Relaxed point defects in ZnMg2O3 (Immm)

Each is one defect in a periodic cell, named by the atoms that it adds and removes. Nearby atoms may have rearranged, and its site needn't be the most stable one. Unless it was free, the lattice is the bulk crystal's, which may come from another functional.

One interstitial H atom (HMg32O48Zn16, charge +1), loosely relaxed in r2SCAN+rVV10:
97
Lattice="5.9689 0 -8.4264 5.9689 0 8.4264 5.9689 -8.9409 0" pbc="T T T"
O 11.935 -8.915 -6.312
Mg 10.391 -7.494 -6.313
O 8.951 -5.998 -6.316
Zn 10.189 -4.353 -6.321
O 8.902 -2.878 -6.316
Mg 7.444 -1.462 -6.313
O 10.444 -4.492 -4.254
O 10.444 -7.409 -4.205
O 13.426 -7.412 -4.206
Mg 8.944 -5.961 -4.204
O 7.46 -4.467 -4.223
Mg 5.966 -2.983 -4.202
Mg 8.933 -2.971 -4.188
O 4.481 -1.523 -4.196
O 7.452 -1.525 -4.196
Zn 2.979 -0.005 -4.198
Zn 5.966 -0.001 -4.193
Zn 8.952 -0.006 -4.198
Mg 11.937 -5.981 -4.133
Mg 7.463 -7.467 -2.108
Mg 10.439 -7.469 -2.091
Mg 13.431 -7.468 -2.092
O 5.966 -5.998 -2.112
O 8.952 -5.994 -2.103
O 11.934 -5.998 -2.091
Zn 7.462 -4.472 -2.108
Zn 10.44 -4.468 -2.103
Zn 13.432 -4.473 -2.101
O 5.967 -2.959 -2.091
O 11.937 -2.959 -2.116
O 8.952 -2.946 -2.103
Mg 4.481 -1.483 -2.09
Mg 7.452 -1.483 -2.09
Mg 10.45 -1.481 -2.11
O 2.982 -0.005 -2.099
O 5.967 -0.003 -2.086
O 8.95 -0.005 -2.099
Mg 5.967 -5.977 -0.065
O 7.458 -7.409 0.005
O 10.443 -7.413 0.01
O 13.429 -7.415 0.009
O 16.414 -7.41 0.004
Mg 8.958 -5.96 -0.002
Mg 11.936 -5.959 0.001
Mg 14.914 -5.961 -0.001
O 4.473 -4.489 0.041
O 7.461 -4.488 0.044
O 10.444 -4.467 0.014
O 13.429 -4.468 0.014
Mg 2.963 -2.971 -0.018
Mg 5.967 -3.01 0.015
Mg 8.973 -2.969 -0.019
Mg 11.937 -2.981 -0.004
O 1.486 -1.522 -0.004
O 4.476 -1.547 0.018
O 7.458 -1.545 0.018
O 10.451 -1.523 -0.005
Zn 2.986 -0.002 0.001
Zn 5.965 -0.006 0.009
Zn 8.953 -0.003 0.001
O 8.959 -8.938 2.115
O 14.913 -8.938 2.114
Mg 7.51 -7.494 2.114
Mg 10.451 -7.463 2.113
Mg 13.422 -7.463 2.113
O 5.964 -6.106 2.107
O 8.951 -5.998 2.11
O 11.936 -6.013 2.111
H 5.97 -5.154 2.139
Zn 10.504 -4.471 2.108
Zn 13.371 -4.471 2.109
Zn 7.717 -4.351 2.108
O 5.968 -3.05 2.11
O 9.002 -2.878 2.11
O 11.937 -2.926 2.11
Mg 4.471 -1.466 2.114
Mg 7.464 -1.466 2.114
Mg 10.459 -1.463 2.113
O 5.968 -0.019 2.115
O 10.442 -7.415 4.216
O 13.429 -7.414 4.217
Mg 8.956 -5.963 4.222
Mg 11.935 -5.959 4.221
O 7.459 -4.492 4.172
O 10.441 -4.468 4.202
Mg 5.968 -3.012 4.205
Mg 8.972 -2.97 4.238
O 4.478 -1.547 4.209
O 7.457 -1.548 4.21
Zn 5.969 -0.003 4.223
Mg 10.44 -7.468 6.317
O 8.951 -5.995 6.324
Zn 10.44 -4.47 6.318
O 8.951 -2.948 6.323
Mg 7.454 -1.482 6.317
O 5.968 -0.002 6.316
Zn 5.968 -0.001 8.423

One interstitial H atom (HMg32O48Zn16, charge -1), loosely relaxed in r2SCAN+rVV10:
97
Lattice="5.9689 0 -8.4264 5.9689 0 8.4264 5.9689 -8.9409 0" pbc="T T T"
Mg 7.457 -1.448 -6.389
Mg 10.436 -7.46 -6.293
O 8.95 -6.013 -6.319
Zn 10.446 -4.471 -6.318
O 8.956 -2.944 -6.318
O 11.805 -8.938 -6.155
Zn 8.955 -8.938 -4.191
Zn 14.922 -8.94 -4.189
O 10.415 -7.386 -4.18
O 13.43 -7.396 -4.211
Mg 11.938 -5.963 -4.217
Mg 8.952 -5.94 -4.218
O 7.46 -4.463 -4.223
O 10.445 -4.468 -4.236
Mg 5.969 -2.975 -4.218
Mg 8.952 -2.975 -4.219
O 4.445 -1.552 -4.18
O 7.462 -1.543 -4.211
Zn 5.965 0.001 -4.183
Mg 10.431 -7.453 -2.097
Mg 13.429 -7.462 -2.11
Mg 7.461 -7.412 -2.097
O 5.94 -5.952 -2.141
O 11.939 -6.017 -2.103
O 8.982 -5.95 -2.142
Zn 7.462 -4.461 -2.103
Zn 10.446 -4.474 -2.128
Zn 13.43 -4.484 -2.099
O 11.908 -2.99 -2.141
O 5.969 -2.927 -2.104
O 8.954 -2.926 -2.104
Mg 4.461 -1.49 -2.097
Mg 7.461 -1.481 -2.11
Mg 10.458 -1.488 -2.099
O 2.973 0 -2.076
O 5.962 -0.001 -2.107
O 8.959 0 -2.106
O 7.47 -7.088 -0.134
O 1.5 -1.854 -0.133
Zn 6.01 -8.936 0.009
O 10.434 -7.421 0.007
O 13.429 -7.439 0.001
O 16.424 -7.42 0.008
Mg 11.937 -5.984 0.003
Mg 14.922 -5.984 0.003
Mg 5.96 -5.893 -0.013
Mg 8.968 -5.889 -0.012
O 13.429 -4.573 0.006
O 4.478 -4.473 0.005
O 10.448 -4.469 0.005
O 7.462 -4.368 0.003
Mg 2.999 -3.052 -0.013
Mg 5.969 -2.959 0.002
Mg 8.955 -2.957 0.003
Mg 11.928 -3.046 -0.013
O 4.466 -1.524 0.007
O 7.461 -1.504 0.001
O 10.457 -1.519 0.008
Zn 2.917 -0.004 0.013
Zn 5.952 -0.004 0.014
Zn 8.96 -0.002 0.016
H 7.44 -8.94 0.802
Mg 7.458 -7.491 2.038
O 14.897 -8.94 2.126
Mg 10.451 -7.46 2.129
Mg 13.428 -7.463 2.119
O 5.965 -5.998 2.109
O 8.956 -5.996 2.109
O 11.939 -6.012 2.107
Zn 7.461 -4.476 2.095
Zn 10.445 -4.47 2.109
Zn 13.429 -4.466 2.099
O 5.971 -2.928 2.107
O 8.951 -2.926 2.108
O 11.934 -2.942 2.108
Mg 4.483 -1.48 2.129
Mg 7.459 -1.476 2.119
Mg 10.436 -1.478 2.134
O 5.988 0.001 2.125
O 3.105 0 2.25
Zn 11.936 -8.938 4.235
O 10.471 -7.39 4.242
O 13.429 -7.401 4.23
Mg 8.952 -5.964 4.208
Mg 11.938 -5.94 4.208
O 7.461 -4.476 4.203
O 10.445 -4.47 4.19
Mg 5.97 -2.999 4.208
Mg 8.951 -2.998 4.209
O 4.503 -1.548 4.243
O 7.459 -1.536 4.23
Mg 10.457 -7.453 6.326
O 8.952 -6.017 6.322
Zn 10.446 -4.475 6.299
O 8.983 -2.994 6.284
Mg 7.461 -1.529 6.331
O 5.978 0 6.348
